Relaxed point defects in LaGaO3 (Pnma)

Each is one defect in a periodic cell, named by the atoms that it adds and removes. Nearby atoms may have rearranged, and its site needn't be the most stable one. Unless it was free, the lattice is the bulk crystal's, which may come from another functional.

One interstitial Zn atom (Ga16La16O48Zn, charge +2), loosely relaxed in r2SCAN:
81
Lattice="-11.0029 0 0 -5.5014 7.7815 5.5228 -5.5014 7.7815 -5.5228" pbc="T T T"
Ga -16.476 7.804 -5.463
O -9.467 8.044 -4.34
O -15.03 8.1 -4.199
O -12.259 8.044 -4.026
O -6.738 8.014 -3.997
O -13.738 5.836 -3.12
O -8.269 5.859 -3.014
La -11.267 5.827 -2.817
Ga -8.245 7.826 -2.805
La -16.416 9.745 -2.774
Ga -8.251 11.648 -2.771
Ga -8.256 3.905 -2.736
La -5.62 5.883 -2.719
Ga -13.795 7.806 -2.736
La -10.863 9.683 -2.745
Ga -13.777 11.638 -2.702
O -8.26 9.715 -2.38
O -13.875 9.738 -2.326
O -9.852 4.156 -1.568
O -4.29 4.176 -1.598
O -9.921 7.621 -1.636
O -15.293 7.491 -1.467
O -9.74 11.887 -1.504
O -15.244 12.023 -1.513
O -12.563 4.104 -1.252
O -12.577 7.533 -1.254
O -17.994 11.94 -1.262
O -7.055 7.508 -1.194
O -12.511 12.033 -1.224
O -7.015 4.297 -0.991
O -5.534 1.843 -0.524
O -11.056 1.938 -0.355
La -8.85 6.027 -0.377
O -16.513 9.752 -0.37
O -11.152 9.767 -0.316
Ga -5.291 3.635 -0.128
La -2.575 1.876 -0.03
Ga -11.047 3.854 0.007
La -13.828 5.828 -0.011
Ga -16.492 7.808 0.048
Ga -11.135 7.856 -0.015
La -8.087 9.746 0.036
La -13.708 9.757 0.048
Ga -16.485 11.68 -0.014
Ga -11.009 11.688 0.029
La -19.284 13.597 0.011
La -13.872 13.626 0.017
La -8.169 1.916 0.056
O -11.132 5.852 0.302
O -10.866 13.634 0.334
O -16.487 13.615 0.365
O -5.213 5.893 0.527
Zn -6.849 5.119 0.883
O -3.96 3.491 1.2
O -9.506 3.636 1.242
O -9.518 8.014 1.151
O -14.975 11.435 1.246
O -9.475 11.36 1.215
O -15.008 8.173 1.346
O -12.257 3.626 1.519
O -12.283 8.049 1.51
O -6.724 8.128 1.523
O -17.743 11.431 1.508
O -6.728 3.372 1.569
O -12.207 11.515 1.618
O -8.075 5.788 2.18
O -13.787 5.835 2.426
La -10.868 9.688 2.612
Ga -8.212 7.737 2.701
La -16.39 9.775 2.74
Ga -8.272 11.638 2.744
La -11.151 5.816 2.778
Ga -13.72 7.831 2.785
La -5.383 5.955 3.072
O -8.326 9.684 3.094
O -13.716 9.795 3.186
O -9.686 7.379 3.946
O -15.146 7.616 4.131
O -12.461 7.438 4.234
O -6.965 7.482 4.273
Ga -10.985 7.752 5.481

One interstitial Zn atom (Ga16La16O48Zn), loosely relaxed in r2SCAN:
81
Lattice="-11.0029 0 0 -5.5014 7.7815 5.5228 -5.5014 7.7815 -5.5228" pbc="T T T"
Ga -10.997 7.789 -5.47
Ga -5.528 7.793 -5.48
O -9.568 8.115 -4.195
O -15.09 7.985 -4.115
O -6.833 8.13 -4.067
O -12.273 8.004 -3.958
O -8.079 5.856 -3.318
O -13.748 5.831 -3.089
Ga -8.267 7.756 -2.773
La -10.923 9.789 -2.798
Ga -13.733 3.903 -2.728
O -10.033 4.019 -2.708
La -11.193 5.938 -2.723
La -5.595 5.862 -2.733
Ga -13.768 7.745 -2.67
La -16.503 9.705 -2.712
Ga -13.799 11.655 -2.717
Ga -8.275 11.688 -2.721
O -13.651 9.668 -2.353
O -8.332 9.733 -2.374
O -15.366 12.06 -1.618
O -4.298 4.159 -1.472
O -9.74 11.963 -1.461
O -9.664 7.396 -1.421
O -15.172 7.489 -1.367
O -7.082 4.312 -1.311
O -6.897 7.569 -1.344
O -12.444 11.951 -1.311
O -12.512 4.196 -1.2
O -12.481 7.45 -1.166
O -18.038 11.937 -1.216
Zn -9.087 3.952 -1.08
O -10.976 9.691 -0.414
O -11.102 1.933 -0.338
O -5.601 1.971 -0.298
O -16.529 9.746 -0.32
La -13.851 13.658 -0.185
Ga -5.595 3.924 0.008
Ga -16.455 7.829 0.037
La -13.569 9.551 -0.021
La -8.156 9.812 0.023
Ga -16.438 11.688 0
Ga -10.99 11.658 -0.006
La -19.357 13.59 0.02
La -2.653 1.993 0.099
La -13.852 5.778 0.051
Ga -10.963 7.767 0.057
Ga -10.977 3.936 0.199
La -8.131 6.165 0.191
La -8.16 1.757 0.255
O -5.514 5.869 0.424
O -16.465 13.627 0.383
O -10.989 13.617 0.373
O -11.032 5.892 0.562
O -14.6 11.454 0.626
O -4.067 3.667 1.303
O -9.505 8.119 1.317
O -9.468 11.419 1.27
O -6.845 8.048 1.421
O -15.058 8.072 1.383
O -12.342 3.63 1.523
O -6.843 3.635 1.479
O -12.076 11.296 1.519
O -17.779 11.385 1.453
O -9.622 3.304 1.557
O -12.261 8.129 1.594
Ga -13.708 11.698 2.264
O -13.754 5.874 2.461
O -8.2 5.873 2.503
La -5.546 5.847 2.847
Ga -8.264 7.837 2.811
Ga -13.772 7.871 2.847
La -16.524 9.677 2.805
La -10.873 9.74 2.826
La -11.179 5.893 2.884
O -13.844 9.839 3.243
O -8.247 9.758 3.188
O -15.204 7.509 4.14
O -9.746 7.591 4.073
O -6.921 7.538 4.184
O -12.511 7.534 4.341

One interstitial Zn atom (Ga16La16O48Zn, charge +1, atomic moments summing to 0.8 μB), loosely relaxed in r2SCAN:
81
Lattice="-11.0029 0 0 -5.5014 7.7815 5.5228 -5.5014 7.7815 -5.5228" pbc="T T T"
O -14.818 7.994 -4.519
O -9.437 8.014 -4.318
O -12.159 8.048 -4.009
O -6.687 8.087 -3.988
O -8.11 5.848 -3.108
O -13.775 5.894 -3.141
Ga -8.251 3.916 -2.773
La -11.184 5.876 -2.751
Ga -8.301 7.744 -2.783
Ga -13.783 7.835 -2.789
La -10.918 9.729 -2.767
Ga -13.782 11.621 -2.79
Ga -13.77 3.929 -2.735
La -5.59 5.879 -2.732
O -13.638 9.728 -2.423
O -8.415 9.726 -2.389
La -17.011 9.727 -2.145
O -9.819 4.225 -1.601
O -4.268 4.222 -1.532
O -9.774 7.464 -1.517
O -15.321 7.621 -1.54
O -15.321 11.834 -1.54
O -9.773 11.991 -1.518
O -12.529 7.514 -1.252
O -12.529 11.942 -1.253
O -7.002 4.121 -1.248
O -12.566 4.226 -1.217
O -7.03 7.625 -1.199
O -18.032 11.83 -1.199
O -11.09 1.948 -0.462
O -5.407 1.947 -0.399
O -10.996 9.728 -0.35
La -7.786 1.947 -0.144
Ga -11.041 3.986 -0.076
La -19.373 13.624 -0.051
La -2.622 1.947 0.03
Ga -5.438 3.921 -0.01
La -8.37 5.831 -0.049
La -13.866 5.888 -0.015
Ga -11.021 7.774 -0.005
La -13.663 9.728 0.009
Ga -11.02 11.681 -0.005
La -13.865 13.569 -0.015
Ga -16.441 15.535 -0.01
Ga -5.498 7.731 0.094
O -16.496 9.728 0.075
Ga -16.5 11.724 0.094
La -8.243 9.728 0.167
O -5.479 5.834 0.336
O -16.482 13.621 0.335
O -10.965 5.852 0.395
O -10.965 13.603 0.394
O -9.317 3.681 1.004
O -3.937 3.66 1.206
O -14.934 7.967 1.218
O -14.934 11.488 1.219
Zn -10.131 1.947 1.268
O -9.502 8.04 1.258
O -9.503 11.415 1.26
O -12.19 3.587 1.537
O -6.658 3.627 1.515
O -12.242 8.082 1.503
O -12.243 11.373 1.503
O -6.746 7.964 1.591
O -17.748 11.491 1.592
O -13.612 5.827 2.416
O -8.273 5.782 2.383
Ga -2.8 3.931 2.74
La -16.363 9.727 2.658
La -10.88 9.727 2.685
La -11.093 5.797 2.791
La -5.681 5.798 2.773
Ga -8.269 7.746 2.788
Ga -13.753 7.759 2.75
O -13.821 9.727 3.078
O -8.303 9.727 3.112
O -15.321 7.451 3.922
O -9.77 7.454 3.992
O -7.065 7.45 4.308
O -12.505 7.554 4.276
Ga -5.539 7.689 5.447
